Relaxed structures from a DFT study of interstitial C at the coherent twin boundary on (112) in Ta (Im-3m)

They can include metastable forms and reference structures, such as a clean host or a free molecule. Learned potentials proposed many of the starting structures, and made any amorphous part.

A guest at one site (CTa156), relaxed in r2SCAN with the slip held:
157
Lattice="0 -9.348 0 8.5867 4.674 0 0 0 35.1495" pbc="T T T"
Ta 0.495 -7.018 0.639
Ta 3.357 -7.018 0.634
Ta 0.496 -2.342 0.638
Ta 3.358 -2.343 0.634
Ta 6.22 -2.345 0.639
Ta 6.22 2.329 0.638
Ta 2.4 -4.679 1.982
Ta 5.262 -4.681 1.986
Ta 8.123 -4.678 1.988
Ta 2.398 -0.003 1.984
Ta 5.262 -0.006 1.983
Ta 8.122 -0.007 1.985
Ta 1.43 -7.014 3.335
Ta 1.436 -2.334 3.328
Ta 4.297 -2.338 3.326
Ta 7.157 -2.341 3.342
Ta 4.295 2.33 3.323
Ta 7.158 2.332 3.334
Ta 0.46 -4.674 4.67
Ta 3.328 -4.675 4.671
Ta 6.189 -4.676 4.686
Ta 0.461 0.001 4.687
Ta 3.322 0.002 4.678
Ta 6.188 -0.002 4.687
Ta 2.351 -7.007 6.038
Ta 2.354 -2.318 6.015
Ta 5.222 -2.334 6.03
Ta 5.203 2.34 6.025
Ta 8.072 2.333 6.033
Ta 8.079 -2.339 6.054
Ta 1.384 -4.666 7.279
Ta 7.118 -4.671 7.331
Ta 4.254 -4.649 7.331
Ta 1.387 0.016 7.343
Ta 4.253 0.02 7.326
Ta 7.113 -0.004 7.356
Ta 3.386 -6.974 8.737
Ta 0.499 -2.325 8.728
Ta 3.411 -2.269 8.714
Ta 6.22 2.329 8.738
Ta 6.236 -2.336 8.754
Ta 0.513 -6.96 8.861
Ta 2.02 -4.494 9.93
Ta 4.814 -4.678 10.08
Ta 7.606 -4.748 10.072
Ta 1.849 0.004 10.115
Ta 4.679 0.03 10.11
Ta 7.567 0.031 10.15
C 0.628 -5.833 10.764
Ta 2.554 -6.959 11.444
Ta 2.73 -2.302 11.508
Ta 5.48 -2.329 11.515
Ta 5.574 2.314 11.489
Ta 8.461 2.326 11.509
Ta 8.178 -2.632 11.695
Ta 0.822 -4.744 12.721
Ta 3.684 -4.689 12.793
Ta 3.697 0.014 12.833
Ta 6.53 -4.743 12.867
Ta 0.872 -0.096 12.885
Ta 6.53 -0.015 12.852
Ta 1.818 -7.031 14.178
Ta 1.862 -2.365 14.197
Ta 4.687 -2.352 14.201
Ta 4.697 2.345 14.158
Ta 7.579 2.301 14.193
Ta 7.52 -2.362 14.308
Ta 2.826 -4.686 15.522
Ta 2.842 0.002 15.539
Ta 5.699 0.013 15.541
Ta 8.565 -0.001 15.544
Ta 5.687 -4.688 15.561
Ta 8.565 4.643 15.573
Ta 0.978 -7.008 16.892
Ta 3.846 -7.003 16.873
Ta 0.981 -2.342 16.899
Ta 3.832 -2.336 16.883
Ta 6.694 -2.335 16.923
Ta 6.713 2.336 16.904
Ta 1.962 -4.67 18.234
Ta 4.827 -4.67 18.242
Ta 1.968 0.008 18.243
Ta 4.823 0.016 18.237
Ta 7.69 0.009 18.25
Ta 7.697 -4.674 18.253
Ta 0.079 -7 19.595
Ta 2.941 -6.998 19.584
Ta 0.078 -2.33 19.601
Ta 2.939 -2.328 19.585
Ta 5.799 -2.326 19.594
Ta 5.802 2.347 19.596
Ta 1.061 -4.663 20.941
Ta 3.922 -4.662 20.934
Ta 6.785 -4.661 20.944
Ta 1.061 0.012 20.941
Ta 3.921 0.014 20.934
Ta 6.784 0.013 20.94
Ta 2.034 -6.997 22.287
Ta 2.032 -2.324 22.286
Ta 4.893 -2.323 22.286
Ta 7.757 -2.322 22.292
Ta 4.894 2.352 22.289
Ta 7.756 2.35 22.295
Ta 0.144 -4.66 23.642
Ta 3.007 -4.66 23.637
Ta 5.868 -4.66 23.64
Ta 0.143 0.014 23.641
Ta 3.005 0.014 23.636
Ta 5.867 0.014 23.639
Ta 1.097 -6.998 24.947
Ta 3.959 -7 24.945
Ta 1.097 -2.326 24.947
Ta 3.96 -2.325 24.943
Ta 6.822 -2.325 24.947
Ta 6.82 2.348 24.948
Ta 1.945 -4.666 26.34
Ta 4.807 -4.666 26.338
Ta 7.669 -4.666 26.342
Ta 1.945 0.008 26.339
Ta 4.807 0.007 26.338
Ta 7.67 0.008 26.34
Ta 0.475 -7.009 27.688
Ta 3.338 -7.009 27.686
Ta 0.475 -2.335 27.688
Ta 3.338 -2.335 27.685
Ta 6.2 -2.335 27.686
Ta 6.2 2.34 27.688
Ta 2.461 -4.676 29.091
Ta 5.323 -4.676 29.09
Ta 8.185 -4.676 29.092
Ta 2.462 -0.003 29.09
Ta 5.323 -0.003 29.09
Ta 8.185 -0.003 29.092
Ta 1.504 -7.016 30.392
Ta 1.503 -2.342 30.392
Ta 4.365 -2.342 30.392
Ta 7.228 -2.342 30.394
Ta 4.366 2.332 30.392
Ta 7.228 2.332 30.393
Ta 0.529 -4.681 31.745
Ta 3.391 -4.681 31.743
Ta 6.252 -4.681 31.743
Ta 0.528 -0.006 31.744
Ta 3.391 -0.007 31.743
Ta 6.254 -0.007 31.743
Ta 2.421 -7.019 33.089
Ta 2.422 -2.344 33.09
Ta 5.284 -2.344 33.092
Ta 8.145 -2.345 33.094
Ta 5.284 2.329 33.091
Ta 8.147 2.33 33.094
Ta 1.455 -4.681 34.439
Ta 4.317 -4.682 34.438
Ta 7.177 -4.682 34.44
Ta 1.453 -0.006 34.437
Ta 4.318 -0.007 34.437
Ta 7.179 -0.008 34.439

A guest at one site (CTa156), relaxed in r2SCAN with the slip held:
157
Lattice="0 -9.348 0 8.5867 4.674 0 0 0 35.1495" pbc="T T T"
Ta 0.462 -7.013 0.643
Ta 3.324 -7.014 0.635
Ta 0.468 -2.34 0.636
Ta 3.327 -2.334 0.639
Ta 6.187 -2.338 0.64
Ta 6.191 2.329 0.638
Ta 2.403 -4.676 1.989
Ta 5.269 -4.68 1.977
Ta 8.133 -4.673 1.985
Ta 2.411 0.006 1.997
Ta 5.271 -0.005 1.983
Ta 8.127 -0.007 1.983
Ta 1.477 -7.009 3.349
Ta 1.496 -2.337 3.325
Ta 4.36 -2.329 3.338
Ta 7.219 -2.334 3.344
Ta 4.333 2.333 3.322
Ta 7.208 2.319 3.318
Ta 6.281 -4.688 4.621
Ta 0.578 -4.666 4.668
Ta 3.432 -4.673 4.671
Ta 0.581 -0.013 4.677
Ta 3.442 0.009 4.705
Ta 6.297 -0.011 4.681
Ta 2.527 -2.33 6.015
Ta 5.394 -2.345 6.041
Ta 5.349 2.331 6.022
Ta 8.243 2.299 6.001
Ta 2.539 -6.982 6.056
Ta 8.285 -2.368 6.136
Ta 7.174 -4.836 7.243
Ta 1.6 -4.57 7.33
Ta 4.397 -4.636 7.349
Ta 1.563 0.01 7.376
Ta 4.476 0.001 7.361
Ta 7.317 0.023 7.351
C 8.579 -3.453 8.087
Ta 6.632 -2.34 8.718
Ta 3.752 -6.972 8.797
Ta 0.749 -2.297 8.766
Ta 3.644 -2.291 8.757
Ta 6.5 2.323 8.789
Ta 1.036 -6.684 8.995
Ta 8.009 -4.594 10.023
Ta 5.124 -4.631 10.101
Ta 5.059 -0.005 10.125
Ta 2.271 0.065 10.14
Ta 7.894 0.062 10.136
Ta 2.265 -4.51 10.17
Ta 3.033 -6.944 11.541
Ta 0.138 -2.295 11.531
Ta 3.016 -2.278 11.544
Ta 5.888 -2.316 11.496
Ta 5.876 2.353 11.533
Ta 0.16 -6.958 11.58
Ta 6.808 -4.65 12.816
Ta 3.954 -4.644 12.843
Ta 1.07 0.029 12.837
Ta 3.923 0.015 12.846
Ta 6.789 0.01 12.834
Ta 1.076 -4.624 12.859
Ta 1.999 -6.995 14.207
Ta 1.994 -2.321 14.199
Ta 4.867 -2.33 14.19
Ta 7.725 -2.324 14.205
Ta 4.857 2.346 14.185
Ta 7.716 2.353 14.185
Ta 0.057 -4.661 15.542
Ta 2.92 -4.667 15.549
Ta 5.779 -4.676 15.532
Ta 0.051 0.004 15.538
Ta 2.914 -0.003 15.549
Ta 5.777 -0.003 15.531
Ta 0.975 -7.015 16.889
Ta 3.838 -7.02 16.885
Ta 0.973 -2.339 16.89
Ta 3.837 -2.344 16.891
Ta 6.698 -2.345 16.885
Ta 6.698 2.331 16.88
Ta 1.899 -4.685 18.241
Ta 4.76 -4.689 18.234
Ta 7.622 -4.687 18.232
Ta 1.898 -0.012 18.238
Ta 4.761 -0.016 18.233
Ta 7.623 -0.011 18.233
Ta 2.823 -7.03 19.584
Ta 2.825 -2.354 19.586
Ta 5.687 -2.356 19.582
Ta 8.548 -2.354 19.581
Ta 5.684 2.317 19.581
Ta 8.547 2.32 19.586
Ta 0.893 -4.695 20.933
Ta 3.755 -4.697 20.932
Ta 6.617 -4.697 20.928
Ta 0.892 -0.022 20.932
Ta 3.756 -0.022 20.932
Ta 6.618 -0.021 20.929
Ta 1.835 -7.035 22.278
Ta 1.836 -2.362 22.279
Ta 4.698 -2.362 22.279
Ta 7.559 -2.362 22.276
Ta 4.697 2.312 22.279
Ta 7.559 2.313 22.277
Ta 2.788 -4.7 23.632
Ta 5.65 -4.7 23.63
Ta 8.512 -4.699 23.631
Ta 2.788 -0.025 23.632
Ta 5.65 -0.025 23.63
Ta 8.512 -0.025 23.631
Ta 0.868 -7.034 24.937
Ta 3.73 -7.034 24.939
Ta 0.869 -2.361 24.937
Ta 3.73 -2.361 24.938
Ta 6.592 -2.361 24.936
Ta 6.592 2.313 24.936
Ta 1.717 -4.695 26.338
Ta 4.579 -4.695 26.339
Ta 7.44 -4.695 26.336
Ta 1.716 -0.021 26.338
Ta 4.579 -0.02 26.338
Ta 7.441 -0.021 26.337
Ta 0.28 -7.028 27.684
Ta 3.141 -7.027 27.685
Ta 0.28 -2.353 27.684
Ta 3.143 -2.354 27.686
Ta 6.005 -2.353 27.686
Ta 6.004 2.321 27.684
Ta 2.292 -4.686 29.088
Ta 5.154 -4.687 29.087
Ta 8.016 -4.686 29.085
Ta 2.291 -0.013 29.087
Ta 5.153 -0.014 29.086
Ta 8.016 -0.013 29.086
Ta 1.349 -7.021 30.393
Ta 4.211 -7.021 30.392
Ta 1.348 -2.347 30.392
Ta 4.21 -2.347 30.393
Ta 7.073 -2.347 30.391
Ta 7.072 2.327 30.391
Ta 0.396 -4.682 31.745
Ta 3.259 -4.682 31.747
Ta 6.121 -4.681 31.743
Ta 0.396 -0.007 31.745
Ta 3.258 -0.007 31.745
Ta 6.12 -0.008 31.742
Ta 2.316 -7.017 33.093
Ta 2.316 -2.342 33.092
Ta 5.178 -2.343 33.094
Ta 8.041 -2.344 33.092
Ta 5.18 2.331 33.092
Ta 8.043 2.331 33.091
Ta 1.385 -4.678 34.442
Ta 4.247 -4.679 34.442
Ta 7.108 -4.678 34.44
Ta 1.384 -0.001 34.444
Ta 4.246 -0.004 34.439
Ta 7.108 -0.006 34.435

A guest at one site (CTa156), relaxed in r2SCAN with the slip held:
157
Lattice="0 -9.348 0 8.5867 4.674 0 0 0 35.1495" pbc="T T T"
Ta 0.506 -6.985 0.622
Ta 3.369 -6.979 0.63
Ta 0.505 -2.304 0.621
Ta 3.369 -2.303 0.627
Ta 6.23 -2.308 0.63
Ta 6.229 2.37 0.629
Ta 2.411 -4.668 1.974
Ta 5.269 -4.668 1.988
Ta 8.132 -4.675 1.973
Ta 2.399 0.004 1.969
Ta 5.264 0.012 1.97
Ta 8.13 0.004 1.968
Ta 1.44 -7.049 3.314
Ta 1.44 -2.36 3.312
Ta 4.304 -2.358 3.332
Ta 7.162 -2.372 3.318
Ta 4.305 2.312 3.335
Ta 7.158 2.314 3.321
Ta 0.447 -4.741 4.624
Ta 6.171 -0.053 4.638
Ta 3.323 -4.732 4.678
Ta 6.187 -4.733 4.694
Ta 0.458 -0.076 4.672
Ta 3.324 -0.061 4.679
Ta 2.354 -7.15 6.011
Ta 8.062 -2.471 5.981
Ta 2.358 -2.413 6.012
Ta 5.212 -2.41 6.034
Ta 5.205 2.237 6.038
Ta 8.057 2.22 6.027
Ta 1.464 -4.822 7.199
Ta 4.274 -4.783 7.346
Ta 1.37 -0.188 7.348
Ta 7.097 -0.125 7.323
Ta 7.099 -4.808 7.364
Ta 4.219 -0.123 7.367
Ta 0.476 -7.245 8.735
Ta 3.335 -7.139 8.746
Ta 0.412 -2.62 8.755
Ta 3.31 -2.491 8.753
Ta 6.16 -2.479 8.768
C 8.575 -0.529 8.764
Ta 6.154 2.191 8.773
Ta 1.836 -4.839 10.09
Ta 4.765 -4.783 10.105
Ta 7.627 -4.842 10.121
Ta 1.88 -0.179 10.114
Ta 4.658 -0.119 10.145
Ta 7.432 -0.144 10.402
Ta 2.755 -7.117 11.504
Ta 2.749 -2.47 11.515
Ta 5.615 -2.443 11.545
Ta 5.612 2.238 11.546
Ta 8.486 -2.504 11.578
Ta 8.479 2.222 11.555
Ta 0.886 -4.765 12.837
Ta 3.754 -4.751 12.81
Ta 3.718 -0.076 12.845
Ta 6.613 -4.753 12.854
Ta 0.884 -0.094 12.85
Ta 6.559 -0.076 12.967
Ta 1.879 -7.06 14.189
Ta 1.877 -2.39 14.195
Ta 4.735 -2.397 14.199
Ta 7.607 -2.407 14.233
Ta 4.734 2.307 14.199
Ta 7.6 2.298 14.228
Ta 2.869 -4.697 15.534
Ta 2.856 -0.023 15.544
Ta 0.006 -4.699 15.561
Ta 5.726 -4.698 15.565
Ta 0.002 -0.03 15.565
Ta 5.717 -0.019 15.578
Ta 0.986 -7.013 16.902
Ta 3.845 -7.007 16.894
Ta 0.985 -2.338 16.904
Ta 3.846 -2.339 16.892
Ta 6.713 -2.343 16.91
Ta 6.711 2.338 16.914
Ta 1.954 -4.654 18.241
Ta 1.956 0.02 18.244
Ta 4.814 -4.653 18.253
Ta 7.679 -4.655 18.259
Ta 4.814 0.023 18.252
Ta 7.681 0.019 18.258
Ta 0.059 -6.973 19.602
Ta 2.92 -6.971 19.59
Ta 0.059 -2.299 19.602
Ta 2.922 -2.298 19.588
Ta 5.784 -2.299 19.598
Ta 5.782 2.377 19.601
Ta 1.032 -4.62 20.943
Ta 3.893 -4.619 20.941
Ta 6.755 -4.62 20.948
Ta 1.031 0.054 20.943
Ta 3.892 0.055 20.94
Ta 6.756 0.054 20.944
Ta 1.999 -6.945 22.289
Ta 1.999 -2.27 22.288
Ta 4.861 -2.271 22.291
Ta 7.723 -2.271 22.294
Ta 4.861 2.404 22.291
Ta 7.724 2.403 22.294
Ta 0.11 -9.272 23.641
Ta 0.111 -4.598 23.64
Ta 2.971 -4.598 23.639
Ta 5.833 -4.598 23.642
Ta 2.972 0.076 23.637
Ta 5.834 0.076 23.641
Ta 1.063 -6.929 24.944
Ta 3.925 -6.929 24.943
Ta 1.064 -2.255 24.944
Ta 3.925 -2.253 24.943
Ta 6.787 -2.255 24.946
Ta 6.787 2.42 24.946
Ta 1.916 -4.587 26.342
Ta 4.777 -4.586 26.341
Ta 7.64 -4.587 26.343
Ta 1.916 0.088 26.341
Ta 4.78 0.088 26.342
Ta 7.641 0.087 26.339
Ta 0.472 -6.919 27.685
Ta 3.334 -6.919 27.686
Ta 0.472 -2.246 27.685
Ta 3.335 -2.245 27.686
Ta 6.196 -2.246 27.687
Ta 6.197 2.429 27.686
Ta 2.469 -4.581 29.086
Ta 5.332 -4.581 29.086
Ta 8.195 -4.581 29.086
Ta 2.47 0.093 29.086
Ta 5.33 0.092 29.088
Ta 8.194 0.093 29.085
Ta 1.515 -6.92 30.387
Ta 4.377 -6.921 30.388
Ta 1.514 -2.248 30.387
Ta 4.377 -2.247 30.39
Ta 7.238 -2.247 30.389
Ta 7.238 2.428 30.387
Ta 0.542 -4.592 31.738
Ta 3.402 -4.592 31.738
Ta 6.263 -4.591 31.738
Ta 0.54 0.082 31.734
Ta 3.403 0.083 31.738
Ta 6.266 0.082 31.738
Ta 2.434 -6.941 33.085
Ta 2.435 -2.268 33.083
Ta 5.297 -2.267 33.088
Ta 8.159 -2.269 33.083
Ta 5.296 2.407 33.087
Ta 8.158 2.407 33.08
Ta 1.472 -4.621 34.433
Ta 4.331 -4.619 34.434
Ta 7.193 -4.623 34.431
Ta 1.47 0.051 34.426
Ta 4.33 0.055 34.434
Ta 7.194 0.053 34.431

A guest at one site (CTa156), relaxed in r2SCAN with the slip held:
157
Lattice="0 -9.348 0 8.5867 4.674 0 0 0 35.1495" pbc="T T T"
Ta 0.473 -7.026 0.629
Ta 3.318 -7.019 0.638
Ta 0.459 -2.375 0.615
Ta 3.334 -2.348 0.619
Ta 6.202 -2.346 0.635
Ta 6.172 2.315 0.62
Ta 8.128 -4.703 1.909
Ta 2.423 -4.67 1.962
Ta 5.278 -4.678 1.966
Ta 2.433 -0.02 1.969
Ta 5.299 -0.003 2
Ta 8.151 -0.032 1.978
Ta 1.519 -2.393 3.289
Ta 7.271 -2.363 3.331
Ta 4.4 -2.321 3.311
Ta 7.22 2.313 3.316
Ta 4.4 2.37 3.329
Ta 1.56 -7.042 3.418
Ta 0.444 -0.188 4.54
Ta 0.612 -4.658 4.692
Ta 3.494 -4.552 4.654
Ta 6.28 -4.644 4.677
Ta 3.465 0.043 4.698
Ta 6.363 -0.019 4.69
C 1.809 -8.126 5.323
Ta 8.402 -2.372 6.004
Ta 2.51 -2.288 6.041
Ta 5.391 -2.29 6.034
Ta 8.224 2.31 6.066
Ta 5.488 2.376 6.06
Ta 2.811 -6.665 6.249
Ta 1.597 0.107 7.256
Ta 4.465 -4.566 7.402
Ta 7.324 -4.634 7.352
Ta 1.54 -4.544 7.427
Ta 7.292 0.003 7.366
Ta 4.46 0.051 7.379
Ta 0.718 -6.965 8.782
Ta 0.695 -2.286 8.792
Ta 3.542 -2.261 8.784
Ta 6.422 -2.299 8.756
Ta 6.456 2.38 8.801
Ta 3.613 -6.945 8.895
Ta 7.823 -4.633 10.128
Ta 2.09 0.043 10.123
Ta 4.972 0.027 10.134
Ta 7.84 0.028 10.124
Ta 2.121 -4.617 10.159
Ta 4.978 -4.623 10.163
Ta 0.077 -6.984 11.529
Ta 0.079 -2.308 11.529
Ta 2.937 -2.296 11.54
Ta 5.8 -2.306 11.534
Ta 5.807 2.361 11.533
Ta 2.94 -6.995 11.558
Ta 1.017 -4.651 12.846
Ta 6.742 -4.654 12.845
Ta 1.019 0.021 12.838
Ta 3.888 0.015 12.848
Ta 6.748 0.017 12.84
Ta 3.881 -4.651 12.856
Ta 1.972 -6.999 14.199
Ta 1.966 -2.32 14.198
Ta 4.831 -2.324 14.2
Ta 7.697 -2.324 14.19
Ta 4.836 2.347 14.199
Ta 7.694 2.35 14.189
Ta 0.049 -4.666 15.54
Ta 2.912 -4.666 15.547
Ta 5.774 -4.665 15.542
Ta 0.05 0.008 15.538
Ta 2.913 0.006 15.545
Ta 5.775 0.005 15.544
Ta 0.988 -7.01 16.888
Ta 3.851 -7.011 16.893
Ta 0.987 -2.335 16.89
Ta 3.851 -2.335 16.894
Ta 6.714 -2.336 16.89
Ta 6.713 2.339 16.888
Ta 1.924 -4.678 18.237
Ta 4.787 -4.679 18.237
Ta 7.648 -4.679 18.235
Ta 1.924 -0.005 18.236
Ta 4.786 -0.005 18.239
Ta 7.648 -0.004 18.235
Ta 2.859 -7.021 19.584
Ta 2.859 -2.347 19.586
Ta 5.723 -2.347 19.584
Ta 8.584 -2.347 19.582
Ta 5.721 2.327 19.584
Ta 8.583 2.328 19.583
Ta 0.937 -4.688 20.93
Ta 3.799 -4.688 20.931
Ta 6.661 -4.687 20.931
Ta 0.937 -0.014 20.931
Ta 3.799 -0.014 20.933
Ta 6.662 -0.013 20.931
Ta 1.882 -7.028 22.277
Ta 1.882 -2.354 22.277
Ta 4.745 -2.354 22.277
Ta 7.607 -2.354 22.276
Ta 4.744 2.32 22.278
Ta 7.606 2.32 22.277
Ta 2.835 -4.694 23.63
Ta 5.697 -4.694 23.63
Ta 2.835 -0.02 23.629
Ta 5.698 -0.02 23.629
Ta 8.56 -0.02 23.628
Ta 8.559 4.654 23.629
Ta 0.915 -7.033 24.937
Ta 3.777 -7.033 24.938
Ta 0.914 -2.359 24.937
Ta 3.777 -2.359 24.938
Ta 6.639 -2.359 24.937
Ta 6.639 2.316 24.938
Ta 1.752 -4.698 26.332
Ta 4.615 -4.698 26.333
Ta 7.478 -4.697 26.333
Ta 1.753 -0.024 26.331
Ta 4.616 -0.023 26.333
Ta 7.477 -0.024 26.331
Ta 0.285 -7.036 27.677
Ta 3.148 -7.036 27.679
Ta 0.284 -2.362 27.677
Ta 3.146 -2.362 27.677
Ta 6.009 -2.363 27.679
Ta 6.009 2.313 27.678
Ta 2.284 -4.701 29.083
Ta 5.148 -4.7 29.085
Ta 8.011 -4.701 29.085
Ta 2.285 -0.024 29.083
Ta 5.147 -0.026 29.083
Ta 8.009 -0.029 29.081
Ta 1.339 -7.038 30.384
Ta 4.201 -7.037 30.387
Ta 1.341 -2.363 30.384
Ta 4.202 -2.362 30.386
Ta 7.063 -2.364 30.388
Ta 7.065 2.309 30.386
Ta 0.383 -4.702 31.732
Ta 3.248 -4.699 31.738
Ta 6.11 -4.701 31.738
Ta 0.386 -0.026 31.737
Ta 3.248 -0.024 31.741
Ta 6.108 -0.027 31.736
Ta 2.305 -7.032 33.087
Ta 2.311 -2.361 33.08
Ta 5.17 -2.355 33.085
Ta 8.031 -2.362 33.085
Ta 5.167 2.313 33.079
Ta 8.033 2.306 33.083
Ta 1.377 -4.698 34.427
Ta 4.238 -4.694 34.431
Ta 7.104 -4.703 34.425
Ta 1.386 -0.022 34.43
Ta 4.249 -0.013 34.442
Ta 7.107 -0.026 34.429

A guest at one site (CTa156), relaxed in r2SCAN with the slip held:
157
Lattice="0 -9.348 0 8.5867 4.674 0 0 0 35.1495" pbc="T T T"
Ta 0.43 -6.848 0.515
Ta 3.432 -7.024 0.644
Ta 3.441 -2.465 0.595
Ta 6.241 -2.355 0.63
Ta 0.557 -2.348 0.646
Ta 6.315 2.372 0.645
C 1.866 -8.277 1.272
Ta 2.464 -4.723 1.991
Ta 5.357 -4.711 1.978
Ta 8.381 -4.634 1.951
Ta 5.471 -0.032 2.014
Ta 8.189 0.025 2.009
Ta 2.801 -0.393 2.213
Ta 1.547 -7.128 3.23
Ta 7.269 -2.368 3.332
Ta 1.465 -2.476 3.422
Ta 4.41 -2.451 3.398
Ta 4.405 2.294 3.37
Ta 7.227 2.34 3.359
Ta 0.512 -4.727 4.725
Ta 3.374 -4.739 4.717
Ta 6.25 -4.686 4.692
Ta 0.549 -0.042 4.713
Ta 6.273 -0.031 4.735
Ta 3.443 -0.054 4.841
Ta 2.401 -7.035 6.069
Ta 2.397 -2.388 6.099
Ta 5.277 -2.368 6.093
Ta 8.136 -2.366 6.056
Ta 5.266 2.332 6.07
Ta 8.119 2.326 6.069
Ta 1.426 -4.697 7.388
Ta 4.279 -4.697 7.392
Ta 7.146 -4.681 7.364
Ta 1.431 -0.018 7.381
Ta 4.309 -0.015 7.409
Ta 7.166 -0.015 7.376
Ta 0.56 -7.028 8.772
Ta 3.423 -7.024 8.784
Ta 3.412 -2.361 8.787
Ta 6.282 -2.355 8.782
Ta 0.559 -2.349 8.781
Ta 6.291 2.332 8.776
Ta 2.019 -4.694 10.13
Ta 4.879 -4.691 10.133
Ta 7.74 -4.688 10.124
Ta 2.017 -0.014 10.13
Ta 4.881 -0.015 10.134
Ta 7.744 -0.018 10.12
Ta 0.025 -7.029 11.528
Ta 2.889 -7.026 11.535
Ta 0.025 -2.353 11.529
Ta 2.887 -2.354 11.536
Ta 5.75 -2.356 11.533
Ta 5.752 2.322 11.53
Ta 0.975 -4.69 12.835
Ta 3.838 -4.69 12.839
Ta 6.702 -4.69 12.835
Ta 0.977 -0.015 12.835
Ta 3.839 -0.014 12.837
Ta 6.701 -0.016 12.831
Ta 1.942 -7.023 14.187
Ta 1.941 -2.351 14.187
Ta 4.805 -2.35 14.187
Ta 7.667 -2.35 14.185
Ta 4.805 2.324 14.188
Ta 7.667 2.323 14.185
Ta 0.04 -4.685 15.533
Ta 2.902 -4.684 15.536
Ta 5.765 -4.684 15.535
Ta 0.04 -0.01 15.533
Ta 2.902 -0.01 15.534
Ta 5.765 -0.01 15.534
Ta 0.992 -7.019 16.881
Ta 3.854 -7.019 16.882
Ta 0.992 -2.344 16.881
Ta 3.854 -2.344 16.883
Ta 6.717 -2.345 16.881
Ta 6.716 2.329 16.881
Ta 1.938 -4.678 18.23
Ta 4.8 -4.678 18.23
Ta 7.662 -4.678 18.229
Ta 1.938 -0.004 18.229
Ta 4.799 -0.004 18.23
Ta 7.662 -0.004 18.229
Ta 0.02 -7.011 19.577
Ta 2.883 -7.011 19.578
Ta 0.02 -2.337 19.576
Ta 2.883 -2.336 19.577
Ta 5.745 -2.337 19.577
Ta 5.745 2.337 19.577
Ta 0.969 -4.669 20.924
Ta 3.831 -4.669 20.925
Ta 6.693 -4.669 20.924
Ta 0.969 0.005 20.924
Ta 3.831 0.005 20.925
Ta 6.693 0.004 20.924
Ta 1.918 -7.001 22.271
Ta 1.917 -2.327 22.271
Ta 4.78 -2.327 22.271
Ta 7.642 -2.328 22.271
Ta 4.78 2.346 22.271
Ta 7.642 2.347 22.271
Ta 0.012 -9.332 23.622
Ta 0.012 -4.658 23.623
Ta 2.874 -4.658 23.623
Ta 5.736 -4.658 23.623
Ta 2.875 0.016 23.623
Ta 5.737 0.016 23.623
Ta 0.955 -6.988 24.932
Ta 3.817 -6.987 24.932
Ta 0.956 -2.313 24.931
Ta 3.819 -2.314 24.931
Ta 6.681 -2.314 24.931
Ta 6.679 2.36 24.931
Ta 1.792 -4.642 26.324
Ta 4.654 -4.645 26.326
Ta 7.515 -4.643 26.326
Ta 1.79 0.032 26.326
Ta 4.65 0.032 26.326
Ta 7.515 0.032 26.327
Ta 0.315 -6.971 27.671
Ta 3.177 -6.973 27.674
Ta 0.314 -2.295 27.668
Ta 3.179 -2.296 27.671
Ta 6.04 -2.295 27.671
Ta 6.038 2.378 27.671
Ta 2.324 -4.629 29.073
Ta 5.184 -4.63 29.079
Ta 8.046 -4.628 29.082
Ta 2.32 0.044 29.083
Ta 5.185 0.047 29.076
Ta 8.048 0.051 29.079
Ta 1.382 -6.966 30.378
Ta 4.246 -6.97 30.388
Ta 1.375 -2.288 30.377
Ta 4.239 -2.29 30.378
Ta 7.103 -2.283 30.374
Ta 7.105 2.389 30.38
Ta 0.428 -4.615 31.72
Ta 3.304 -4.635 31.72
Ta 6.172 -4.636 31.737
Ta 0.444 0.041 31.735
Ta 3.291 0.035 31.742
Ta 6.145 0.049 31.724
Ta 8.091 -2.286 33.024
Ta 2.388 -6.968 33.07
Ta 2.376 -2.323 33.061
Ta 5.237 -2.307 33.067
Ta 5.251 2.367 33.101
Ta 8.101 2.387 33.078
Ta 4.347 -4.663 34.409
Ta 1.456 -4.613 34.394
Ta 7.225 -4.63 34.433
Ta 4.354 -0.02 34.435
Ta 7.163 0.037 34.421
Ta 1.516 0.035 34.51
